Relaxed crystal structures

K2CdI2F2 (I4/mmm), relaxed in optB86b-vdW:
{"group": "I4/mmm", "cell": {"a": 4.676, "c": 17.004}, "sites": [["K", "4e", 0, 0, 0.3957], ["Cd", "2a", 0, 0, 0], ["I", "4e", 0, 0, 0.1679], ["F", "4c", 0, 0.5, 0]]}

K2MgF4 (I4/mmm), relaxed in optB86b-vdW:
{"group": "I4/mmm", "cell": {"a": 3.98, "c": 13.167}, "sites": [["K", "4e", 0, 0, 0.352], ["Mg", "2a", 0, 0, 0], ["F", "4e", 0, 0, 0.1532], ["F", "4c", 0, 0.5, 0]]}

K4OBr2 (I4/mmm), relaxed in optB86b-vdW:
{"group": "I4/mmm", "cell": {"a": 5.104, "c": 16.435}, "sites": [["Br", "4e", 0, 0, 0.3557], ["O", "2a", 0, 0, 0], ["K", "4e", 0, 0, 0.1553], ["K", "4c", 0, 0.5, 0]]}

K2PbI2F2 (I4/mmm), relaxed in optB86b-vdW:
{"group": "I4/mmm", "cell": {"a": 4.851, "c": 18.058}, "sites": [["K", "4e", 0, 0, 0.3821], ["Pb", "2a", 0, 0, 0], ["I", "4e", 0, 0, 0.1771], ["F", "4c", 0, 0.5, 0]]}

K2HgI2F2 (I4/mmm), relaxed in optB86b-vdW:
{"group": "I4/mmm", "cell": {"a": 4.838, "c": 16.676}, "sites": [["K", "4e", 0, 0, 0.3993], ["Hg", "2a", 0, 0, 0], ["I", "4e", 0, 0, 0.168], ["F", "4c", 0, 0.5, 0]]}

K2SnI2F2 (I4/mmm), relaxed in optB86b-vdW:
{"group": "I4/mmm", "cell": {"a": 4.759, "c": 18.031}, "sites": [["K", "4e", 0, 0, 0.3838], ["Sn", "2a", 0, 0, 0], ["I", "4e", 0, 0, 0.1762], ["F", "4c", 0, 0.5, 0]]}

K2MgCl4 (I4/mmm), relaxed in optB86b-vdW:
{"group": "I4/mmm", "cell": {"a": 4.911, "c": 15.552}, "sites": [["K", "4e", 0, 0, 0.3582], ["Mg", "2a", 0, 0, 0], ["Cl", "4e", 0, 0, 0.1613], ["Cl", "4c", 0, 0.5, 0]]}

K2ZnI2F2 (I4/mmm), relaxed in optB86b-vdW:
{"group": "I4/mmm", "cell": {"a": 4.547, "c": 16.53}, "sites": [["K", "4e", 0, 0, 0.3992], ["Zn", "2a", 0, 0, 0], ["I", "4e", 0, 0, 0.1625], ["F", "4c", 0, 0.5, 0]]}

K2CaH2I2 (I4/mmm), relaxed in optB86b-vdW:
{"group": "I4/mmm", "cell": {"a": 4.693, "c": 17.922}, "sites": [["K", "4e", 0, 0, 0.3791], ["Ca", "2a", 0, 0, 0], ["I", "4e", 0, 0, 0.1722], ["H", "4c", 0, 0.5, 0]]}

K2CaI2F2 (I4/mmm), relaxed in optB86b-vdW:
{"group": "I4/mmm", "cell": {"a": 4.598, "c": 17.979}, "sites": [["K", "4e", 0, 0, 0.3853], ["Ca", "2a", 0, 0, 0], ["I", "4e", 0, 0, 0.1725], ["F", "4c", 0, 0.5, 0]]}

K2CdI2F2 (I4/mmm), relaxed in LDA:
{"group": "I4/mmm", "cell": {"a": 4.554, "c": 16.511}, "sites": [["K", "4e", 0, 0, 0.3965], ["Cd", "2a", 0, 0, 0], ["I", "4e", 0, 0, 0.1692], ["F", "4c", 0, 0.5, 0]]}
